Relaxed surfaces of V2AlO4 (Imma)

Miller indices refer to the conventional cell with roughly a = 5.8 Å, b = 11.8 Å, c = 8.2 Å. A slab's termination, or an adsorbate's site, needn't be the most stable one. Unless it was free, the lattice is the bulk crystal's, which may come from another functional.

A (211) slab (32 Al, 128 O and 64 V atoms, net moment 0.7 μB), relaxed in r2SCAN with the first 90 atoms held:
224
Lattice="14.3727 0 0 -4.5714 14.8056 0 0 0 25.2182" pbc="T T F"
V 2.409 4.747 10.881
O 6.005 4.742 10.857
V 9.596 4.747 10.881
O -1.181 4.761 10.902
V 0.124 12.149 10.881
O 3.72 12.144 10.857
V 7.31 12.149 10.881
O -3.467 12.164 10.902
V 11.945 0.238 11.224
Al 2.983 0.265 11.213
Al 6.503 0.267 11.212
O 1.232 0.373 11.167
V 9.659 7.641 11.224
Al 0.698 7.667 11.213
Al 4.217 7.669 11.212
O -1.054 7.776 11.167
O 8.243 0.149 11.262
O 5.957 7.551 11.262
O 1.171 3.186 11.521
O -1.115 10.589 11.521
V 4.8 3.164 11.554
O 8.357 3.203 11.56
V 11.986 3.164 11.554
V 2.514 10.567 11.554
O 6.071 10.606 11.56
V 9.7 10.567 11.554
V 12.057 6.272 11.806
V 9.771 13.675 11.806
O 1.232 6.1 11.879
Al 6.626 6.057 11.897
O 8.411 6.089 11.884
O -1.053 13.502 11.879
Al 4.34 13.46 11.897
O 6.125 13.492 11.884
O 3.548 1.617 12.238
O 10.735 1.598 12.193
O 1.263 9.02 12.238
O 8.449 9.001 12.193
O 10.903 4.652 12.495
O 8.618 12.054 12.495
O 3.506 4.382 12.609
V 0.031 4.517 12.552
O 1.221 11.785 12.609
V -2.255 11.92 12.552
O 5.9 0.042 12.857
O 13.086 0.059 12.896
O 3.614 7.445 12.857
O 10.801 7.462 12.896
O 5.97 2.948 13.219
Al 7.743 2.986 13.202
O 13.165 2.958 13.214
O 3.684 10.35 13.219
Al 5.458 10.388 13.202
O 10.879 10.361 13.214
V 2.204 2.86 13.256
V -0.082 10.263 13.256
O -1.181 5.874 13.521
V 2.409 5.879 13.546
V 9.596 5.879 13.546
O -3.467 13.277 13.521
V 0.124 13.282 13.546
V 7.31 13.282 13.546
O 6.005 5.893 13.567
O 3.72 13.296 13.567
O 8.418 1.505 13.832
O 6.132 8.908 13.832
O 1.057 1.281 13.927
V 4.758 1.371 13.889
Al 10.17 1.397 13.878
Al 13.689 1.399 13.877
O -1.229 8.684 13.927
V 2.473 8.773 13.889
Al 7.884 8.8 13.878
Al 11.404 8.802 13.877
O 1.171 4.335 14.225
V 4.8 4.296 14.218
O 8.357 4.319 14.186
V 11.986 4.296 14.218
O -1.115 11.738 14.225
V 2.514 11.699 14.218
O 6.071 11.721 14.186
V 9.7 11.699 14.218
V 7.156 0.002 14.47
O 1.224 7.222 14.548
O 8.419 7.232 14.544
V 4.871 7.404 14.47
O -1.061 14.625 14.548
O 6.133 14.635 14.544
Al -0.561 7.19 14.562
Al -2.846 14.592 14.562
O 1.018 9.369 7.512
O 1.162 12.44 7.632
O 3.534 5.045 7.652
O 9.8 5.857 7.689
O 7.509 13.255 7.689
O 13.198 0.893 7.927
O 10.922 8.295 7.92
O 6.115 0.586 7.963
O 3.797 7.985 7.953
O 6.498 6.614 8.106
O 4.224 14.024 8.094
Al 7.807 0.624 8.172
Al 5.49 8.011 8.177
V 0.163 10.949 8.237
V 2.117 0.605 8.271
V 2.476 3.56 8.296
O 12.828 3.705 8.266
V 9.719 3.914 8.273
V -0.179 8.05 8.3
O 10.606 11.076 8.272
V 7.403 11.305 8.264
O 5.938 3.524 8.388
O -1.345 6.436 8.404
Al 11.217 6.674 8.442
O 3.62 10.897 8.387
O -3.659 13.803 8.392
Al 8.928 14.07 8.442
Al 8.23 6.432 8.542
V 2.548 6.473 8.541
Al 5.949 13.836 8.541
V 0.295 13.908 8.552
O 8.472 2.114 8.749
V 2.549 9.379 8.746
V 4.833 1.934 8.786
V 12.229 2.081 8.806
O 6.165 9.499 8.756
V 9.946 9.486 8.8
O 1.232 2.139 8.944
V 4.947 4.994 9.013
O -1.1 9.533 8.956
V 2.619 12.433 9.029
O 1.141 4.93 9.14
O -1.118 12.335 9.114
Al -0.674 4.918 9.169
Al -2.947 12.326 9.167
O 8.316 4.846 9.343
O 6.021 12.25 9.344
O 3.588 0.377 9.549
O 10.838 0.515 9.492
O 8.55 7.913 9.494
O 1.292 7.807 9.551
O 3.734 3.508 9.836
O 1.411 10.914 9.812
O 10.702 3.243 9.921
V 7.169 3.318 9.908
O 8.418 10.645 9.907
V 4.877 10.725 9.912
O 3.665 6.296 10.211
O 10.838 6.316 10.172
O 1.378 13.702 10.215
O 8.545 13.719 10.176
O 5.906 1.78 10.542
Al 0.554 1.874 10.531
O 3.608 9.175 10.511
V 9.448 1.738 10.555
O 13.148 1.828 10.566
V 7.16 9.14 10.551
O 10.851 9.224 10.571
Al -1.755 9.276 10.563
O 3.537 2.705 14.849
O 1.255 10.106 14.849
O 10.706 2.764 14.888
O 8.431 10.161 14.888
V 7.283 5.695 15.16
O 3.735 5.758 15.178
V 4.97 13.089 15.189
O 1.43 13.184 15.188
O 10.682 5.564 15.27
O 8.398 12.961 15.27
O 13.001 1.203 15.498
O 10.724 8.602 15.501
O 5.851 1.261 15.628
O 3.552 8.593 15.609
O 6.104 4.269 15.729
O 3.811 11.596 15.756
Al 0.587 4.072 15.9
Al -1.654 11.504 15.927
O -1.204 4.122 15.953
V 9.369 4.127 15.998
V 7.076 11.516 16
O -3.453 11.553 15.977
O -1.183 6.966 16.206
O 5.954 6.962 16.214
O -3.449 14.387 16.215
O 3.618 14.41 16.232
V 0.095 14.47 16.219
V 2.432 6.94 16.288
V 9.533 7.105 16.342
V 7.223 14.491 16.339
Al 3.166 2.445 16.603
V 11.831 2.57 16.553
Al 6.157 2.744 16.578
Al 0.882 9.774 16.59
Al 3.873 10.036 16.593
V 9.559 9.985 16.552
O 1.389 2.673 16.659
O 8.391 5.602 16.749
O -0.881 10.084 16.677
V 2.461 12.578 16.838
O 6.106 13.008 16.782
Al 8.863 1.076 16.866
V -0.007 1.174 16.938
O 1.227 5.363 16.885
V 4.712 5.388 16.917
V 11.83 5.563 16.944
Al 6.59 8.438 16.896
V -2.277 8.571 16.948
O -0.964 12.802 16.918
V 9.539 12.955 16.939
O 7.882 2.495 16.989
O 5.596 9.841 16.994
O 10.546 1.087 17.118
O 8.275 8.485 17.12
O 1.107 8.153 17.221
O 3.434 0.838 17.283
O 4.553 3.331 17.342
O 10.829 4.016 17.368
O 2.282 10.593 17.372
O 8.56 11.421 17.387
V 0.11 6.592 17.647
V -2.133 14.037 17.623
O 8.631 14.433 17.645
O 10.908 7.025 17.663
O 3.633 6.466 17.767

A (011) slab (16 Al, 64 O and 32 V atoms), relaxed in r2SCAN with the first 38 atoms held:
112
Lattice="5.7903 0 0 0 14.3727 0 0 0 28.1884" pbc="T T F"
V 1.448 0.101 11.56
V 4.343 0.101 11.56
V 1.448 7.287 11.56
V 4.343 7.287 11.56
Al 2.895 4.344 12.369
O 0 6.109 12.399
O 2.895 6.117 12.41
Al 0 11.53 12.369
O 0 13.303 12.41
O 2.895 13.295 12.399
V 0 2.697 12.506
V 2.895 9.883 12.506
O 1.423 1.352 13.251
O 4.367 1.352 13.251
O 1.472 8.539 13.251
O 4.318 8.539 13.251
O 2.895 3.669 13.978
O 0 10.855 13.978
V 0 0.142 14.124
Al 2.895 1.917 14.095
Al 0 5.584 14.093
V 2.895 7.329 14.124
Al 0 9.104 14.095
Al 2.895 12.77 14.093
O 0 3.844 14.221
O 2.895 11.031 14.221
O 1.426 6.187 14.943
O 4.364 6.187 14.943
O 1.469 13.374 14.943
O 4.322 13.374 14.943
V 2.895 4.931 15.611
V 0 12.117 15.611
O 0 1.391 15.81
O 2.895 1.383 15.799
Al 0 3.176 15.845
O 0 8.569 15.799
O 2.895 8.577 15.81
Al 2.895 10.362 15.845
V 2.895 2.72 7.37
O 2.895 6.18 7.433
V 0 9.906 7.37
O 0 13.367 7.433
Al 0 0.669 7.586
Al 2.895 7.856 7.586
O 1.515 1.411 7.832
O 4.275 1.411 7.832
O 1.38 8.598 7.832
O 4.41 8.598 7.832
V 2.895 0.044 8.818
V 0 7.23 8.818
O 2.895 3.756 8.983
Al 2.895 5.509 9.048
O 0 10.942 8.983
Al 0 12.695 9.047
O 0 3.603 9.11
O 2.895 10.789 9.11
V 1.458 2.521 9.826
V 4.332 2.521 9.826
O 1.431 6.1 9.835
O 4.359 6.1 9.835
V 1.437 9.707 9.826
V 4.353 9.707 9.826
O 1.464 13.286 9.835
O 4.326 13.286 9.835
O 2.895 1.17 10.517
O 0 8.356 10.517
V 0 4.868 10.695
V 2.895 12.054 10.695
O 0 1.39 10.787
O 2.895 8.576 10.787
O 1.478 3.717 11.509
O 4.312 3.717 11.509
O 1.417 10.903 11.509
O 4.373 10.903 11.509
O 1.483 3.797 16.632
O 4.307 3.797 16.632
O 1.412 10.983 16.632
O 4.379 10.983 16.632
V 1.426 0.214 16.657
V 4.364 0.214 16.657
V 1.469 7.4 16.657
V 4.321 7.4 16.657
O 2.895 6.075 17.375
O 0 13.261 17.375
V 2.895 2.565 17.512
V 0 9.751 17.512
O 0 6.27 17.604
O 2.895 13.456 17.604
O 1.425 1.446 18.344
O 4.365 1.446 18.344
O 1.47 8.632 18.344
O 4.32 8.632 18.344
V 1.457 4.943 18.41
V 4.333 4.943 18.41
V 1.438 12.129 18.41
V 4.352 12.129 18.41
O 2.895 3.871 19.031
O 0 11.058 19.031
O 0 3.855 19.056
O 2.895 11.041 19.056
V 2.895 0.292 19.23
Al 0 2.13 19.218
V 0 7.478 19.23
Al 2.895 9.316 19.218
O 1.412 6.222 19.933
O 4.378 6.222 19.933
O 1.483 13.408 19.933
O 4.307 13.408 19.933
Al 2.895 6.891 20.434
Al 0 14.078 20.434
O 0 1.357 20.761
O 2.895 8.544 20.761

A (211) slab (32 Al, 128 O and 64 V atoms), relaxed in r2SCAN with the first 90 atoms held:
224
Lattice="14.3727 0 0 -4.5714 14.8056 0 0 0 24.9699" pbc="T T F"
V 2.409 4.747 10.633
O 6.005 4.742 10.608
V 9.596 4.747 10.633
V 0.124 12.149 10.633
O 3.72 12.144 10.608
V 7.31 12.149 10.633
O -1.181 4.761 10.654
O -3.467 12.164 10.654
O 1.232 0.373 10.919
O -1.054 7.776 10.919
O 8.243 0.149 11.014
V 11.945 0.238 10.976
Al 2.983 0.265 10.965
Al 6.503 0.267 10.964
O 5.957 7.551 11.014
V 9.659 7.641 10.976
Al 0.698 7.667 10.965
Al 4.217 7.669 10.964
O 1.171 3.186 11.273
V 4.8 3.164 11.305
O 8.357 3.203 11.312
V 11.986 3.164 11.305
O -1.115 10.589 11.273
V 2.514 10.567 11.305
O 6.071 10.606 11.312
V 9.7 10.567 11.305
O 1.232 6.1 11.631
Al 6.626 6.057 11.649
O 8.411 6.089 11.635
V 12.057 6.272 11.558
O -1.053 13.502 11.631
Al 4.34 13.46 11.649
O 6.125 13.492 11.635
V 9.771 13.675 11.558
O 10.735 1.598 11.944
O 8.449 9.001 11.944
O 3.548 1.617 11.99
O 1.263 9.02 11.99
O 10.903 4.652 12.246
O 8.618 12.054 12.246
V 0.031 4.517 12.304
V -2.255 11.92 12.304
O 3.506 4.382 12.361
O 1.221 11.785 12.361
O 5.9 0.042 12.609
O 13.086 0.059 12.648
O 3.614 7.445 12.609
O 10.801 7.462 12.648
V 2.204 2.86 13.008
O 5.97 2.948 12.97
Al 7.743 2.986 12.954
O 13.165 2.958 12.966
V -0.082 10.263 13.008
O 3.684 10.35 12.97
Al 5.458 10.388 12.954
O 10.879 10.361 12.966
O -1.181 5.874 13.273
V 2.409 5.879 13.298
O 6.005 5.893 13.318
V 9.596 5.879 13.298
O -3.467 13.277 13.273
V 0.124 13.282 13.298
O 3.72 13.296 13.318
V 7.31 13.282 13.298
V 4.758 1.371 13.64
Al 10.17 1.397 13.629
Al 13.689 1.399 13.629
O 8.418 1.505 13.583
V 2.473 8.773 13.64
Al 7.884 8.8 13.629
Al 11.404 8.802 13.629
O 6.132 8.908 13.583
O 1.057 1.281 13.679
O -1.229 8.684 13.679
O 8.357 4.319 13.938
O 6.071 11.721 13.938
O 1.171 4.335 13.977
V 4.8 4.296 13.97
V 11.986 4.296 13.97
O -1.115 11.738 13.977
V 2.514 11.699 13.97
V 9.7 11.699 13.97
V 7.156 0.002 14.222
V 4.871 7.404 14.222
Al -0.561 7.19 14.314
O 1.224 7.222 14.3
O 8.419 7.232 14.296
Al -2.846 14.592 14.314
O -1.061 14.625 14.3
O 6.133 14.635 14.296
O 3.526 5.076 7.414
O 9.796 5.856 7.44
O 1.24 12.478 7.414
O 7.51 13.259 7.44
O 6.108 0.593 7.697
O 13.186 0.896 7.681
O 3.822 7.996 7.697
O 10.901 8.299 7.681
Al 7.797 0.617 7.925
O 6.506 6.617 7.854
Al 5.511 8.02 7.926
O 4.221 14.019 7.854
V 2.145 0.604 8.031
O 12.855 3.687 8.027
V 9.701 3.911 8.022
V -0.141 8.006 8.031
O 10.569 11.09 8.027
V 7.416 11.314 8.022
O 5.932 3.531 8.14
V 2.469 3.578 8.053
O -1.373 6.413 8.143
O 3.646 10.934 8.14
V 0.184 10.981 8.053
O -3.659 13.815 8.143
Al 11.215 6.672 8.193
Al 8.929 14.075 8.193
Al 8.234 6.435 8.295
V 2.542 6.524 8.26
Al 5.949 13.838 8.295
V 0.256 13.927 8.261
V 4.838 1.937 8.535
O 8.466 2.107 8.503
V 2.552 9.34 8.535
O 6.18 9.51 8.503
V 12.234 2.086 8.566
V 9.949 9.489 8.566
O 1.238 2.135 8.691
O -1.047 9.537 8.691
V 4.941 5.003 8.765
V 2.655 12.406 8.765
Al -0.676 4.93 8.919
O 1.145 4.948 8.893
Al -2.962 12.332 8.919
O -1.141 12.351 8.893
O 8.313 4.85 9.1
O 6.028 12.253 9.1
O 10.836 0.514 9.247
O 8.551 7.917 9.247
O 3.598 0.405 9.318
O 1.313 7.808 9.318
O 3.732 3.515 9.587
O 1.447 10.917 9.587
O 10.702 3.242 9.667
V 7.168 3.32 9.66
O 8.417 10.645 9.667
V 4.882 10.723 9.66
O 3.656 6.304 9.95
O 10.83 6.316 9.927
O 1.371 13.707 9.95
O 8.545 13.719 9.927
V 9.446 1.737 10.306
O 5.911 1.784 10.292
O 13.15 1.824 10.32
Al 0.558 1.874 10.278
V 7.16 9.14 10.306
O 3.625 9.187 10.292
O 10.865 9.227 10.32
Al -1.728 9.277 10.278
O 3.537 2.708 14.59
O 10.71 2.762 14.638
O 1.251 10.11 14.59
O 8.424 10.165 14.638
V 7.276 5.688 14.917
O 3.729 5.762 14.93
V 4.99 13.091 14.917
O 1.444 13.165 14.93
O 10.678 5.561 15.023
O 8.393 12.964 15.023
O 13.003 1.198 15.252
O 10.717 8.601 15.252
O 5.832 1.225 15.37
O 3.546 8.628 15.37
O 6.102 4.249 15.487
O 3.816 11.651 15.487
O -1.205 4.121 15.709
Al 0.588 4.083 15.656
V 9.366 4.118 15.75
O -3.491 11.523 15.709
Al -1.698 11.486 15.656
V 7.08 11.521 15.75
O -1.169 6.968 15.966
V 2.438 6.968 16.04
O 5.944 6.958 15.969
O -3.455 14.371 15.966
V 0.153 14.371 16.039
O 3.658 14.36 15.969
V 9.517 7.105 16.095
V 7.232 14.508 16.095
Al 3.161 2.424 16.336
V 11.827 2.565 16.306
Al 6.141 2.706 16.33
Al 0.876 9.827 16.336
V 9.541 9.968 16.306
Al 3.855 10.109 16.33
O 1.386 2.675 16.41
O -0.9 10.078 16.41
O 8.389 5.594 16.502
O 6.103 12.997 16.502
Al 8.846 1.046 16.641
O 1.223 5.388 16.624
Al 6.56 8.449 16.641
O -1.063 12.791 16.624
V 0.006 1.159 16.686
O 7.87 2.466 16.729
V 4.705 5.37 16.663
V 11.828 5.558 16.687
V -2.28 8.562 16.687
O 5.584 9.868 16.729
V 2.419 12.773 16.663
V 9.543 12.961 16.687
O 10.533 1.078 16.868
O 8.248 8.481 16.868
O 3.428 0.804 16.971
O 1.142 8.207 16.971
O 4.538 3.314 17.085
O 10.826 4.015 17.121
O 2.252 10.717 17.085
O 8.541 11.418 17.121
V 0.146 6.644 17.41
O 10.908 7.025 17.404
V -2.139 14.047 17.41
O 8.623 14.428 17.404
O 3.625 6.464 17.504
O 1.34 13.866 17.504

A (101) slab (24 Al, 96 O and 48 V atoms), relaxed in r2SCAN:
168
Lattice="10.1963 0 0 0 11.6679 0 0 0 28.8581" pbc="T T F"
V 9.36 4.342 7.368
V 4.414 7.469 7.538
Al 7.713 7.198 7.716
O 3.397 2.936 8.175
O 8.512 8.714 8.157
Al 2.572 1.421 8.349
O 0.885 4.377 8.391
Al 2.599 4.436 8.42
O 8.546 5.805 8.431
O 3.46 5.916 8.382
Al 7.689 10.215 8.367
O 8.523 0.015 8.516
O 0.887 1.486 8.534
O 8.582 3.019 8.525
O 6.105 7.28 8.498
O 5.992 10.151 8.537
O 3.455 11.652 8.491
O 5.952 1.437 8.636
O 0.84 7.275 8.599
O 3.45 8.729 8.574
O 5.988 4.403 8.735
O 0.878 10.208 8.741
V 5.129 2.882 9.482
V 10.18 8.673 9.472
V 0.028 0.045 9.608
V 7.719 1.475 9.627
V 2.608 10.168 9.577
V 5.136 11.657 9.551
V 0.052 2.905 9.749
V 7.704 4.362 9.701
V 0.016 5.854 9.657
V 5.174 5.902 9.685
V 2.533 7.309 9.735
V 5.22 8.723 9.749
O 4.29 1.471 10.767
O 1.906 2.906 10.807
O 6.723 2.938 10.798
O 4.249 4.394 10.773
O 1.74 5.747 10.824
O 9.389 7.324 10.822
O 1.6 8.76 10.796
O 4.286 10.229 10.818
O 9.36 10.232 10.795
O 1.796 11.643 10.815
O 6.817 11.662 10.823
O 9.415 1.413 10.866
O 9.378 4.406 10.891
O 6.864 5.843 10.872
O 4.294 7.266 10.886
O 6.975 8.78 10.868
Al 2.64 1.406 11.434
Al 7.728 7.29 11.428
Al 2.625 4.369 11.519
Al 7.715 10.263 11.486
V 6.024 1.462 12.021
V 0.918 7.267 12.027
V 5.997 4.409 12.071
V 0.889 10.234 12.05
Al 9.417 1.433 12.628
Al 4.32 7.263 12.65
Al 4.288 10.245 12.615
Al 9.383 4.413 12.672
O 10.174 2.92 13.142
O 5.064 8.762 13.143
O 0.094 0.026 13.24
O 5.174 0.004 13.201
O 2.649 1.447 13.192
O 7.744 1.44 13.204
O 0.084 5.835 13.237
O 2.642 7.245 13.209
O 7.749 7.283 13.198
O 5.326 2.932 13.329
O 2.604 4.347 13.277
O 7.713 4.373 13.288
O 5.185 5.853 13.267
O 0.236 8.743 13.316
O 2.622 10.195 13.257
O 7.704 10.21 13.257
V 1.658 2.825 14.344
V 6.763 8.674 14.325
V 1.822 0.029 14.416
V 6.89 0.048 14.42
V 4.365 1.46 14.422
V 1.797 5.863 14.445
V 6.925 5.882 14.44
V 9.45 7.294 14.438
V 9.461 10.222 14.408
V 7.053 2.84 14.535
V 4.354 4.388 14.452
V 1.961 8.659 14.516
O 3.383 2.909 15.544
O 8.489 8.766 15.532
O 3.535 0.001 15.623
O 8.631 0.019 15.593
O 0.997 4.361 15.603
O 6.112 4.376 15.603
O 3.525 5.86 15.62
O 1.015 10.181 15.583
O 6.103 10.207 15.572
O 0.977 1.411 15.652
O 6.066 1.449 15.662
O 8.751 2.928 15.718
O 8.642 5.838 15.659
O 0.97 7.281 15.668
O 6.071 7.274 15.656
O 3.642 8.754 15.718
Al 9.496 1.429 16.21
Al 9.527 4.411 16.245
Al 4.399 7.267 16.232
Al 4.432 10.247 16.189
V 2.701 1.433 16.833
V 2.73 4.4 16.81
V 7.791 7.295 16.839
V 7.819 10.243 16.789
Al 0.994 10.203 17.342
Al 6.088 1.456 17.432
Al 6.1 4.429 17.374
Al 0.979 7.24 17.426
O 6.952 0.009 17.988
O 9.521 1.433 17.974
O 4.426 1.49 18.038
O 6.84 2.946 17.992
O 9.529 4.395 18.042
O 1.823 5.809 18.045
O 6.998 5.828 18.037
O 4.401 7.247 17.994
O 4.438 10.24 17.97
O 1.879 11.581 18.036
O 2.019 2.927 18.065
O 4.455 4.399 18.065
O 9.525 7.305 18.093
O 1.713 8.739 18.053
O 7.092 8.772 18.062
O 9.567 10.228 18.088
V 1.086 1.475 19.125
V 8.595 2.889 19.111
V 3.566 8.738 19.111
V 3.603 0.02 19.203
V 8.642 0.068 19.176
V 6.096 7.309 19.234
V 6.111 10.196 19.16
V 1.011 4.334 19.283
V 8.679 5.823 19.309
V 3.591 5.88 19.252
V 3.636 2.839 19.388
V 8.686 8.715 19.378
O 2.741 4.374 20.119
O 7.827 10.237 20.125
O 7.863 7.271 20.224
O 2.779 1.441 20.261
O 0.169 2.895 20.286
O 7.823 4.318 20.324
O 5.292 5.849 20.344
O 2.732 7.32 20.327
O 5.233 8.853 20.336
O 7.711 1.446 20.362
O 0.164 5.818 20.369
Al 1.019 10.27 20.439
O 5.269 11.639 20.43
O 0.159 0.082 20.478
Al 6.126 4.382 20.493
Al 1.047 7.255 20.512
O 2.733 10.21 20.469
O 5.303 2.88 20.703
O 0.221 8.77 20.685
Al 6.102 1.364 21.144
V 9.401 1.635 21.322
V 4.455 10.175 21.492

A (012) slab (24 Al, 96 O and 48 V atoms, net moment 4.3 μB), relaxed in r2SCAN with the first 62 atoms held:
168
Lattice="5.7903 0 0 0 24.799 0 0 0 28.098" pbc="T T F"
O 0 6.198 12.082
O 2.895 6.194 12.069
V 2.895 12.371 12.092
O 0 18.587 12.086
O 2.895 18.582 12.073
V 0 24.766 12.078
V 1.448 4.827 12.568
V 4.343 4.827 12.568
Al 0 7.905 12.606
O 1.426 11.048 12.566
O 4.364 11.048 12.566
Al 0 14.086 12.552
O 1.469 23.444 12.555
O 4.322 23.444 12.555
O 0 3.372 12.899
V 2.895 9.657 12.864
O 0 15.802 12.921
O 2.895 3.495 13.239
O 2.895 15.904 13.203
V 0 22.182 13.212
O 1.472 8.281 13.549
O 4.318 8.281 13.549
Al 2.895 23.803 13.534
V 1.448 2.057 13.564
V 4.343 2.057 13.564
Al 2.895 17.612 13.558
O 1.423 20.684 13.56
O 4.367 20.684 13.56
O 0 0.693 14.047
O 0 13.104 14.043
O 2.895 0.697 14.06
V 2.895 6.876 14.053
O 2.895 13.108 14.056
V 0 19.281 14.066
O 1.426 5.555 14.53
O 4.364 5.555 14.53
V 1.448 11.737 14.542
V 4.343 11.737 14.542
O 1.469 17.958 14.541
O 4.322 17.958 14.541
Al 2.895 20.995 14.527
Al 2.895 14.815 14.58
V 0 16.567 14.838
O 2.895 10.282 14.874
O 2.895 22.712 14.895
V 2.895 4.293 15.187
O 0 10.404 15.213
O 0 22.814 15.177
O 1.472 2.795 15.534
O 4.318 2.795 15.534
Al 0 5.914 15.508
V 1.448 8.966 15.539
V 4.343 8.966 15.539
O 1.423 15.191 15.524
O 4.367 15.191 15.524
Al 0 24.522 15.532
V 2.895 1.392 16.041
O 0 7.607 16.035
O 2.895 7.603 16.022
V 0 13.786 16.027
O 0 20.018 16.031
O 2.895 20.013 16.018
O 0 19.999 7.323
Al 0 21.532 7.984
O 0 17.125 8.135
O 2.895 16.972 8.227
V 2.895 23.576 8.29
V 0 10.909 8.354
O 1.513 22.196 8.419
O 4.278 22.196 8.419
O 1.427 9.721 8.619
O 4.364 9.721 8.619
Al 0 18.806 8.589
V 1.401 15.888 8.724
V 4.389 15.888 8.724
O 0 14.439 8.921
V 2.895 20.573 8.91
O 2.895 14.428 9.232
O 2.895 2.08 9.263
V 0 8.374 9.307
Al 2.895 10.061 9.54
V 1.345 13.148 9.613
V 4.446 13.148 9.613
O 1.451 19.215 9.583
O 4.339 19.215 9.583
O 1.404 6.902 9.655
O 4.387 6.902 9.655
Al 2.895 3.637 9.909
O 2.895 11.792 10.03
V 2.895 17.851 10.095
O 2.895 24.144 10.129
V 0 5.698 10.158
O 0 11.729 10.171
O 0 23.97 10.216
O 1.408 4.228 10.487
O 4.382 4.228 10.487
Al 2.895 7.223 10.567
O 1.429 16.529 10.622
O 4.361 16.529 10.622
V 1.46 22.735 10.603
V 4.33 22.735 10.603
Al 2.895 1.016 10.651
O 2.895 21.239 10.848
V 0 2.742 10.948
O 2.895 8.958 10.919
O 0 8.998 11.234
V 2.895 15.242 11.24
O 0 21.385 11.207
O 1.437 1.383 11.581
O 4.353 1.383 11.581
Al 0 10.698 11.613
O 1.459 13.753 11.571
O 4.331 13.753 11.571
Al 0 16.909 11.587
V 1.454 19.937 11.577
V 4.336 19.937 11.577
O 1.428 0.063 16.506
O 4.362 0.063 16.506
Al 0 3.07 16.489
O 1.475 12.472 16.513
O 4.315 12.472 16.513
V 1.443 18.661 16.538
V 4.347 18.661 16.538
Al 0 21.715 16.537
V 2.895 23.489 16.8
O 0 4.801 16.882
O 0 17.19 16.86
O 2.895 4.894 17.112
V 0 11.208 17.108
O 2.895 17.306 17.148
Al 2.895 6.596 17.539
Al 2.895 12.916 17.531
V 1.434 15.829 17.548
V 4.356 15.829 17.548
O 1.465 22.147 17.471
O 4.325 22.147 17.471
O 1.367 9.632 17.589
O 4.424 9.632 17.589
O 0 14.607 17.849
O 0 2.068 17.914
O 2.895 14.603 17.882
V 0 8.077 17.954
V 2.895 20.722 18.022
O 2.895 2.076 18.084
Al 2.895 10.222 18.119
V 1.352 0.738 18.411
V 4.438 0.738 18.411
O 1.364 6.881 18.415
O 4.426 6.881 18.415
Al 2.895 3.823 18.524
O 1.42 19.419 18.517
O 4.37 19.419 18.517
V 0 5.165 18.802
O 2.895 11.745 18.808
O 2.895 24.19 18.825
V 2.895 18.059 19.027
O 0 24.283 19.246
O 1.412 4.283 19.354
O 4.378 4.283 19.354
O 1.483 16.656 19.362
O 4.307 16.656 19.362
V 1.395 22.785 19.378
V 4.395 22.785 19.378
Al 0 19.841 19.566
O 2.895 21.711 19.853
Al 0 17.168 20.022
O 0 21.536 19.956
O 0 18.652 20.818

A (011) slab (16 Al, 64 O and 32 V atoms), relaxed in r2SCAN with the first 40 atoms held:
112
Lattice="5.7903 0 0 0 14.3727 0 0 0 27.9989" pbc="T T F"
O 1.423 1.352 11.546
O 4.367 1.352 11.546
O 1.472 8.539 11.546
O 4.318 8.539 11.546
O 2.895 3.669 12.272
O 0 10.855 12.272
V 0 0.142 12.418
Al 2.895 1.917 12.39
Al 0 5.584 12.388
V 2.895 7.329 12.418
Al 0 9.104 12.39
Al 2.895 12.77 12.388
O 0 3.844 12.516
O 2.895 11.031 12.516
O 1.426 6.187 13.237
O 4.364 6.187 13.237
O 1.469 13.374 13.237
O 4.322 13.374 13.237
V 2.895 4.931 13.906
V 0 12.117 13.906
O 0 1.391 14.104
O 2.895 1.383 14.093
Al 0 3.176 14.139
O 0 8.569 14.093
O 2.895 8.577 14.104
Al 2.895 10.362 14.139
V 1.448 0.206 14.948
V 4.343 0.206 14.948
O 1.472 3.796 14.943
O 4.318 3.796 14.943
V 1.448 7.392 14.948
V 4.343 7.392 14.948
O 1.423 10.982 14.943
O 4.367 10.982 14.943
O 2.895 6.084 15.667
O 0 13.271 15.667
V 2.895 2.584 15.813
V 0 9.77 15.813
O 0 6.295 15.959
O 2.895 13.481 15.959
O 2.895 3.63 7.321
O 0 10.816 7.321
O 0 3.436 7.499
O 2.895 10.622 7.499
Al 2.895 5.306 7.699
Al 0 12.492 7.699
O 1.442 6.059 8.16
O 4.348 6.059 8.16
O 1.453 13.245 8.16
O 4.337 13.245 8.16
V 1.498 2.558 8.269
V 4.293 2.558 8.269
V 1.398 9.744 8.269
V 4.393 9.744 8.269
O 2.895 1.287 8.859
V 0 4.938 8.944
O 0 8.473 8.859
V 2.895 12.124 8.944
O 0 1.362 9.159
O 2.895 8.549 9.159
V 1.517 0.121 9.802
V 4.273 0.121 9.802
O 1.471 3.786 9.836
O 4.319 3.786 9.836
V 1.378 7.308 9.802
V 4.412 7.308 9.802
O 1.424 10.973 9.836
O 4.366 10.973 9.836
Al 2.895 4.401 10.705
O 0 6.107 10.688
O 2.895 6.169 10.676
Al 0 11.587 10.705
O 2.895 13.293 10.688
O 0 13.355 10.676
V 0 2.676 10.806
V 2.895 9.862 10.806
O 1.479 1.391 16.648
O 4.311 1.391 16.648
O 1.416 8.578 16.648
O 4.374 8.578 16.648
V 1.466 4.985 16.672
V 4.325 4.985 16.672
V 1.43 12.172 16.672
V 4.361 12.172 16.672
Al 0 2.02 17.361
Al 2.895 9.206 17.361
O 0 3.782 17.468
O 2.895 3.801 17.549
O 0 10.988 17.549
O 2.895 10.968 17.468
V 2.895 0.357 17.757
V 0 7.544 17.757
O 1.408 6.174 18.442
O 4.383 6.174 18.442
O 1.488 13.361 18.442
O 4.303 13.361 18.442
O 0 1.311 18.955
O 2.895 8.498 18.955
O 2.895 1.441 19.225
V 0 4.851 19.184
Al 2.895 6.771 19.19
O 0 8.627 19.225
V 2.895 12.038 19.184
Al 0 13.958 19.19
Al 2.895 3.179 19.252
Al 0 10.366 19.252
O 1.41 3.728 20.075
O 4.381 3.728 20.075
O 1.485 10.914 20.075
O 4.305 10.914 20.075
V 0 2.476 20.465
V 2.895 9.663 20.465
